Relaxed surfaces of InSbLa (P4/nmm)

Miller indices refer to the conventional cell with roughly a = 4.6 Å, c = 27.4 Å. A slab's termination, or an adsorbate's site, needn't be the most stable one. Unless it was free, the lattice is the bulk crystal's, which may come from another functional.

A (214) slab (36 In, 36 La and 36 Sb atoms), relaxed in r2SCAN+rVV10 with the first 64 atoms held:
108
Lattice="10.2648 0 0 4.1059 28.6507 0 0 0 31.1107" pbc="T T F"
In 2.566 2.207 12.113
In 10.778 5.068 12.329
La 3.593 8.125 12.486
La 6.672 11.571 12.526
La 9.752 14.965 12.582
La 12.831 18.393 12.628
La 5.646 21.787 12.684
La 8.725 25.233 12.725
In 11.805 28.29 12.882
In 5.646 2.501 13.097
In 3.593 4.856 13.464
Sb 6.672 8.461 13.457
Sb 9.752 11.822 13.522
Sb 2.566 15.266 13.563
Sb 5.646 18.68 13.614
In 0.513 0.44 13.713
Sb 8.725 22.125 13.655
Sb 11.805 25.485 13.72
In 8.725 2.795 14.08
In 6.672 5.657 14.295
La 9.752 8.714 14.452
La 2.566 12.16 14.493
La 5.646 15.554 14.549
La 8.725 18.981 14.595
La 11.805 22.375 14.651
La 4.619 25.821 14.691
In 3.593 0.227 14.848
In 1.54 3.089 15.064
In 9.752 5.445 15.43
Sb 2.566 9.05 15.423
Sb 5.646 12.41 15.489
Sb 8.725 15.855 15.53
Sb 11.805 19.269 15.58
Sb 4.619 22.713 15.621
In 6.672 1.028 15.68
Sb 7.699 26.074 15.687
In 4.619 3.383 16.047
In 2.566 6.245 16.262
La 5.646 9.302 16.419
La 8.725 12.748 16.46
La 11.805 16.142 16.516
La 4.619 19.57 16.562
La 7.699 22.963 16.618
La 10.778 26.41 16.658
In 9.752 0.816 16.815
In 7.699 3.678 17.03
In 5.646 6.033 17.397
Sb 8.725 9.638 17.39
Sb 11.805 12.999 17.456
Sb 4.619 16.443 17.497
Sb 7.699 19.857 17.547
In 2.566 1.616 17.647
Sb 10.778 23.301 17.588
Sb 13.857 26.662 17.654
In 10.778 3.972 18.014
In 8.725 6.834 18.229
La 1.54 9.891 18.386
La 4.619 13.337 18.426
La 7.699 16.731 18.483
La 10.778 20.158 18.529
La 3.593 23.552 18.585
La 6.672 26.998 18.625
In 5.646 1.404 18.782
In 3.593 4.266 18.997
Sb 3.764 23.432 7.951
La 3.772 20.492 8.883
La 6.623 23.903 8.922
Sb 3.696 17.367 9.74
Sb 6.766 20.846 9.687
Sb 9.697 24.355 9.742
In 10.496 27.216 10.018
In 13.389 28.218 10.206
In 6.829 1.675 10.344
La 12.851 24.564 10.605
La 6.688 17.787 10.748
La 3.781 14.359 10.766
La 9.71 21.229 10.814
In 9.948 2.277 11.265
In 5.828 27.632 11.25
Sb 3.65 11.157 11.539
Sb 6.759 14.624 11.532
In 7.671 4.539 11.596
Sb 9.745 18.078 11.631
Sb 12.813 21.484 11.648
Sb 5.626 24.8 11.803
In 8.597 28.58 11.833
In 1.668 6.544 19.278
Sb 4.639 10.324 19.307
In 8.753 1.934 19.515
Sb 7.716 13.639 19.463
Sb 10.785 17.046 19.48
Sb 3.506 20.499 19.579
Sb 6.615 23.967 19.572
In 6.476 4.196 19.846
In 4.437 7.491 19.86
La 10.82 13.895 20.297
La 6.484 20.765 20.344
La 3.576 17.336 20.363
La 7.679 10.56 20.506
In 9.595 4.797 20.767
In 7.14 6.906 20.905
In 10.034 7.908 21.093
Sb 10.833 10.768 21.369
Sb 3.498 14.278 21.424
Sb 6.569 17.756 21.371
La 3.641 11.221 22.188
La 6.493 14.631 22.228
Sb 6.501 11.692 23.159
